Relaxed structures from a DFT study of one Y atom on free-standing monolayer 1H-MoS2 with three empty S columns about one ring

They can include metastable forms and reference structures, such as a clean host or a free molecule. Learned potentials proposed many of the starting structures, and made any amorphous part.

A slab (Mo27S48Y, net moment 1 μB), relaxed in r2SCAN+rVV10:
76
Lattice="14.2758 8.2421 0 -14.2758 8.2421 0 0 0 17" pbc="T T F"
S -3.171 3.747 6.639
S 9.445 9.114 6.639
S 0.066 3.34 6.748
S -6.405 3.698 6.747
S -11.395 6.578 6.74
S -2.859 14.757 6.747
S 3.146 3.588 6.809
S 6.365 3.681 6.808
S -1.558 6.329 6.792
S 1.586 6.322 6.817
S 4.765 6.398 6.8
S 8.015 6.427 6.792
S -8.035 6.47 6.793
S -4.793 6.455 6.767
S -0.006 9.13 6.808
S 3.132 9.148 6.8
S -9.627 9.188 6.793
S -6.357 9.197 6.799
S -3.159 9.159 6.8
S 6.289 9.166 6.768
S -4.681 11.95 6.817
S -1.534 11.965 6.808
S 1.506 11.984 6.793
S 4.655 11.966 6.793
Mo -3.308 1.91 8.089
Mo 0.401 1.536 8.248
Mo -1.127 15.37 8.248
Mo 3.049 1.789 8.344
Mo -1.556 4.407 8.275
Mo -7.999 4.618 8.318
Mo -4.774 4.595 8.273
Mo -3.17 7.295 8.333
Mo 6.374 7.34 8.333
Mo -9.664 7.387 8.344
Mo -6.391 7.353 8.335
Mo 9.682 7.386 8.274
Mo 4.713 10.1 8.336
Mo 7.909 10.079 8.274
Mo -6.29 12.844 8.349
Mo -0.023 12.948 8.344
Mo 3.047 12.918 8.345
Mo 1.413 15.663 8.348
Mo 1.554 4.455 8.358
Mo 4.766 4.57 8.358
Mo 0.007 7.268 8.35
Mo 3.166 7.297 8.36
Mo -7.957 10.094 8.353
Mo -4.737 10.093 8.359
Mo -1.575 10.071 8.358
Mo 1.556 10.086 8.354
Mo -3.079 12.911 8.357
S -3.157 3.576 9.802
S -6.372 3.679 9.829
S -1.574 6.27 9.848
S 8.059 6.47 9.847
S 9.601 9.187 9.802
S 0.019 3.193 9.914
S 3.146 3.577 9.905
S 6.373 3.683 9.902
S 1.574 6.324 9.903
S -4.785 6.397 9.864
S 4.787 6.411 9.904
S -8.025 6.451 9.87
S -11.363 6.56 9.942
S -3.159 9.132 9.904
S -0.004 9.123 9.902
S -9.627 9.181 9.899
S -6.36 9.176 9.9
S 3.149 9.162 9.901
S 6.343 9.187 9.865
S -4.689 11.96 9.902
S -1.525 11.97 9.905
S 1.512 11.987 9.899
S 4.677 11.966 9.871
S -2.754 14.873 9.914
Y -1.866 1.08 10.361

A slab (Mo27S48Y, net moment 1 μB), relaxed in r2SCAN+rVV10:
76
Lattice="14.2758 8.2421 0 -14.2758 8.2421 0 0 0 17" pbc="T T F"
S 1.637 11.883 6.523
S 2.95 14.731 6.548
S -0.027 3.363 6.626
S 11.387 6.627 6.647
S -0.007 9.114 6.631
S 3.193 9.113 6.638
S -1.565 11.949 6.565
S 4.759 11.918 6.639
S -3.139 3.584 6.663
S 3.132 3.582 6.66
S -6.351 3.679 6.673
S -1.593 6.334 6.665
S 1.578 6.318 6.661
S -4.788 6.409 6.671
S 4.794 6.388 6.67
S -8.032 6.465 6.681
S 8.038 6.46 6.695
S -9.649 9.183 6.673
S -6.357 9.186 6.673
S -3.171 9.156 6.652
S 6.382 9.158 6.669
S 9.634 9.183 6.689
S -7.903 11.914 6.68
S -4.676 11.986 6.672
Mo 0.101 12.864 8.001
Mo 1.156 15.264 7.989
Mo 3.122 12.866 8.139
Mo -0.127 1.689 8.227
Mo -3.04 1.797 8.222
Mo 3.027 1.801 8.196
Mo -1.57 4.47 8.217
Mo 1.552 4.452 8.208
Mo -7.97 4.606 8.21
Mo -4.758 4.569 8.223
Mo 4.757 4.553 8.218
Mo 7.99 4.617 8.224
Mo -6.389 7.349 8.222
Mo -3.176 7.31 8.211
Mo -0.004 7.274 8.196
Mo 3.176 7.283 8.205
Mo 6.391 7.331 8.23
Mo -9.709 7.366 8.199
Mo 9.667 7.38 8.246
Mo 12.826 7.76 8.178
Mo -7.964 10.078 8.222
Mo -4.73 10.116 8.212
Mo -1.562 10.085 8.178
Mo 1.59 10.05 8.158
Mo 4.758 10.077 8.202
Mo 7.961 10.091 8.228
Mo -3.029 12.952 8.172
S 1.573 6.327 9.745
S -8.058 6.46 9.743
S 0.009 9.138 9.72
S 3.16 9.142 9.739
S -9.671 9.173 9.742
S -3.146 9.173 9.747
S 4.698 11.947 9.735
S -4.639 11.996 9.738
S -1.465 12.024 9.694
S 1.55 11.962 9.67
S 2.716 14.766 9.693
S -0.024 3.386 9.808
S -3.136 3.591 9.776
S 3.124 3.573 9.752
S -6.365 3.69 9.768
S -1.583 6.348 9.75
S -4.78 6.415 9.767
S 4.773 6.391 9.766
S 8.025 6.447 9.777
S 11.493 6.671 9.827
S -6.35 9.19 9.766
S 6.357 9.174 9.773
S 9.632 9.203 9.775
S -7.908 11.914 9.764
Y -0.147 14.341 10.477

A slab (Mo27S48Y, net moment 1 μB), relaxed in r2SCAN+rVV10:
76
Lattice="14.2758 8.2421 0 -14.2758 8.2421 0 0 0 17" pbc="T T F"
S -11.305 6.55 6.549
S -9.494 9.111 6.524
S -0.067 3.295 6.65
S 3.124 3.61 6.567
S 6.357 3.677 6.633
S -7.964 6.39 6.639
S 11.328 6.57 6.629
S -6.318 9.148 6.639
S -3.158 3.535 6.691
S -1.598 6.278 6.697
S 1.536 6.285 6.674
S -4.762 6.363 6.671
S 4.739 6.396 6.654
S 7.972 6.441 6.667
S -3.157 9.124 6.672
S -0.016 9.115 6.682
S 3.12 9.141 6.675
S 6.309 9.17 6.673
S 9.58 9.154 6.665
S -4.704 11.944 6.662
S 7.893 11.888 6.675
S -1.558 11.966 6.662
S 1.477 11.993 6.674
S 4.639 11.951 6.683
Mo -12.664 7.835 7.991
Mo -11.112 9.95 8.001
Mo -9.604 7.333 8.14
Mo -0.331 1.482 8.181
Mo -1.58 4.408 8.248
Mo 1.522 4.376 8.173
Mo -4.781 4.53 8.23
Mo 4.739 4.538 8.18
Mo 7.953 4.594 8.198
Mo -0.025 7.242 8.226
Mo -6.37 7.311 8.203
Mo -3.176 7.269 8.232
Mo 3.128 7.266 8.214
Mo 6.334 7.324 8.213
Mo 9.598 7.353 8.219
Mo 12.728 7.493 8.23
Mo 11.177 9.962 8.223
Mo -7.931 10.068 8.159
Mo -4.742 10.078 8.207
Mo -1.587 10.074 8.22
Mo 1.543 10.087 8.223
Mo 4.695 10.087 8.224
Mo 7.917 10.064 8.224
Mo 6.281 12.827 8.211
Mo -3.101 12.9 8.21
Mo -0.068 12.948 8.198
Mo 3.02 12.953 8.2
S 3.109 3.484 9.695
S 1.546 6.248 9.74
S -8.02 6.429 9.736
S 4.737 6.366 9.749
S -11.452 6.735 9.696
S -9.607 9.147 9.67
S -6.36 9.162 9.74
S -7.931 11.893 9.722
S -4.715 11.944 9.746
S 1.474 12.018 9.745
S 4.63 11.976 9.745
S -0.051 3.182 9.829
S -3.176 3.526 9.777
S -1.592 6.296 9.778
S -4.789 6.377 9.774
S 7.965 6.424 9.752
S 11.309 6.555 9.81
S -3.171 9.141 9.767
S -0.018 9.12 9.766
S 3.12 9.132 9.768
S 9.575 9.148 9.778
S 6.308 9.161 9.769
S 7.875 11.895 9.769
S -1.554 11.978 9.753
Y 1.76 1.179 10.476

A slab (Mo27S48Y, net moment 1 μB), relaxed in r2SCAN+rVV10:
76
Lattice="14.2758 8.2421 0 -14.2758 8.2421 0 0 0 17" pbc="T T F"
S -1.661 11.871 6.639
S 1.659 11.871 6.639
S 0 3.334 6.741
S -11.351 6.636 6.748
S 11.349 6.636 6.748
S -0.001 9.094 6.747
S -3.145 3.56 6.795
S 3.144 3.56 6.795
S -6.372 3.678 6.809
S 6.37 3.678 6.809
S -1.586 6.297 6.794
S 1.585 6.297 6.794
S -4.788 6.386 6.801
S 4.786 6.386 6.801
S -8.009 6.462 6.818
S 8.007 6.461 6.818
S -3.195 9.111 6.768
S 3.193 9.111 6.768
S -9.596 9.18 6.81
S -6.353 9.176 6.801
S 6.352 9.176 6.801
S 9.594 9.179 6.81
S -4.703 11.977 6.793
S 4.702 11.977 6.793
Mo -0.001 12.671 8.089
Mo -12.747 7.828 8.248
Mo 12.745 7.828 8.248
Mo 0.002 1.642 8.349
Mo -1.566 4.428 8.346
Mo 1.565 4.428 8.346
Mo -3.173 7.279 8.336
Mo -0.001 7.254 8.319
Mo 3.172 7.279 8.336
Mo -11.202 9.996 8.345
Mo 11.201 9.995 8.345
Mo -4.733 10.098 8.334
Mo -1.593 10.059 8.274
Mo 1.592 10.059 8.274
Mo 4.732 10.098 8.334
Mo -3.039 12.94 8.275
Mo 3.037 12.94 8.275
Mo -7.979 4.621 8.351
Mo -4.764 4.552 8.355
Mo 4.763 4.553 8.355
Mo 7.977 4.621 8.351
Mo -6.374 7.342 8.361
Mo 6.372 7.342 8.361
Mo -9.642 7.368 8.358
Mo 9.64 7.367 8.358
Mo -7.936 10.091 8.36
Mo 7.934 10.091 8.36
S -0.001 9.133 9.829
S -4.643 11.992 9.848
S -1.519 11.969 9.802
S 1.517 11.969 9.802
S 4.642 11.992 9.848
S -0.001 3.37 9.943
S -3.139 3.563 9.9
S 3.138 3.564 9.9
S -6.377 3.683 9.903
S 6.376 3.683 9.903
S -1.575 6.316 9.871
S 1.574 6.316 9.871
S -8.014 6.45 9.903
S -4.768 6.394 9.901
S 4.766 6.395 9.901
S 8.012 6.45 9.903
S -11.503 6.669 9.914
S 11.501 6.668 9.915
S -3.148 9.148 9.865
S 3.147 9.148 9.865
S -9.605 9.184 9.906
S -6.33 9.188 9.905
S 6.329 9.189 9.905
S 9.604 9.184 9.906
Y -0.002 14.334 10.361

A slab (Mo27S48Y, net moment 1 μB), relaxed in r2SCAN+rVV10:
76
Lattice="14.2758 8.2421 0 -14.2758 8.2421 0 0 0 17" pbc="T T F"
S 10.859 6.284 6.678
S 7.858 6.43 7.023
S 9.514 9.249 6.976
S -1.546 11.93 7.01
S 1.638 11.933 6.982
S 3.114 3.57 7.134
S -6.373 3.727 7.091
S -3.15 3.678 7.071
S 6.32 3.66 7.096
S -1.582 6.317 7.142
S 1.554 6.313 7.13
S -4.774 6.437 7.116
S 4.715 6.38 7.087
S -7.993 6.471 7.118
S -11.309 6.551 7.063
S -3.165 9.145 7.1
S -0.014 9.114 7.082
S 3.156 9.126 7.072
S -9.63 9.191 7.125
S -6.369 9.176 7.114
S 6.295 9.185 7.055
S -4.77 11.884 7.06
S 4.712 11.972 7.092
S 0.031 3.324 7.173
Y 12.685 7.85 7.462
Mo 9.522 7.403 8.465
Mo -3.118 12.894 8.502
Mo 0.086 12.851 8.538
Mo -3.255 1.905 8.605
Mo -7.975 4.625 8.649
Mo 7.939 4.609 8.606
Mo 6.313 7.343 8.612
Mo -4.749 10.094 8.648
Mo -1.568 10.103 8.617
Mo 1.575 10.07 8.596
Mo 4.718 10.101 8.622
Mo 7.898 10.097 8.596
Mo 3.094 12.893 8.629
Mo 3.071 1.78 8.7
Mo -1.578 4.442 8.691
Mo 1.56 4.472 8.707
Mo -4.761 4.6 8.658
Mo 4.745 4.564 8.663
Mo -3.17 7.315 8.67
Mo -0.008 7.284 8.664
Mo 3.148 7.296 8.65
Mo -9.613 7.379 8.663
Mo -6.373 7.354 8.673
Mo -12.668 7.6 8.667
Mo -7.958 10.095 8.669
Mo 0.333 1.675 8.797
S 11.411 6.708 9.812
Mo -0.476 14.864 9.779
S 7.997 6.474 10.107
S 9.508 9.155 10.126
S -4.677 12.007 10.126
S -1.54 12.065 10.129
S -3.179 3.618 10.242
S 3.155 3.586 10.246
S 6.372 3.699 10.198
S -1.583 6.341 10.212
S -7.997 6.449 10.212
S -4.774 6.424 10.222
S 1.57 6.363 10.222
S 4.756 6.413 10.201
S -9.599 9.177 10.239
S -6.348 9.198 10.219
S -3.142 9.192 10.197
S 0.003 9.169 10.174
S 3.143 9.165 10.177
S 6.318 9.184 10.162
S 1.543 11.95 10.15
S 7.9 11.915 10.179
S 4.693 11.953 10.18
S 0.01 3.428 10.322
S -11.32 6.558 10.253

A slab (Mo27S48Y, net moment 1 μB), relaxed in r2SCAN+rVV10:
76
Lattice="14.2758 8.2421 0 -14.2758 8.2421 0 0 0 17" pbc="T T F"
S 11.298 6.552 6.549
S 9.486 9.113 6.524
S 0.059 3.297 6.65
S -3.132 3.612 6.567
S -6.365 3.679 6.632
S 7.956 6.392 6.639
S -11.337 6.572 6.628
S 6.309 9.15 6.639
S 3.149 3.537 6.691
S -1.544 6.287 6.675
S 1.59 6.28 6.697
S -7.98 6.443 6.666
S -4.747 6.399 6.654
S 4.754 6.366 6.671
S -3.127 9.143 6.676
S 0.008 9.118 6.682
S 3.149 9.126 6.672
S -9.588 9.156 6.665
S -6.317 9.172 6.673
S -7.901 11.89 6.675
S 4.696 11.946 6.662
S -4.647 11.953 6.683
S -1.485 11.995 6.675
S 1.549 11.969 6.662
Mo 12.656 7.837 7.992
Mo 11.104 9.953 8
Mo 9.596 7.335 8.139
Mo 0.324 1.483 8.18
Mo -1.53 4.378 8.173
Mo 1.572 4.409 8.248
Mo -4.747 4.54 8.179
Mo 4.773 4.532 8.229
Mo -7.96 4.596 8.198
Mo 0.018 7.244 8.227
Mo -6.342 7.326 8.213
Mo -3.136 7.269 8.214
Mo 3.168 7.271 8.232
Mo 6.362 7.313 8.203
Mo -9.606 7.354 8.219
Mo -12.737 7.493 8.23
Mo -11.184 9.964 8.223
Mo -7.925 10.065 8.224
Mo -4.703 10.088 8.224
Mo -1.551 10.089 8.224
Mo 1.579 10.076 8.22
Mo 4.734 10.08 8.206
Mo 7.923 10.07 8.159
Mo -6.289 12.829 8.21
Mo 3.094 12.902 8.21
Mo -3.028 12.955 8.201
Mo 0.059 12.951 8.199
S -3.117 3.486 9.695
S -1.554 6.25 9.74
S -4.745 6.368 9.749
S 8.012 6.431 9.735
S 11.444 6.736 9.697
S 9.599 9.149 9.67
S 6.352 9.164 9.74
S 4.708 11.946 9.746
S 7.923 11.894 9.722
S -4.639 11.978 9.744
S -1.483 12.02 9.746
S 0.044 3.181 9.83
S 3.168 3.528 9.777
S 1.585 6.298 9.778
S -7.973 6.426 9.752
S 4.781 6.379 9.774
S -11.315 6.557 9.81
S -9.582 9.149 9.778
S -3.128 9.134 9.768
S 0.01 9.122 9.766
S 3.163 9.143 9.767
S -6.316 9.162 9.769
S -7.883 11.897 9.769
S 1.546 11.98 9.754
Y -1.769 1.181 10.476
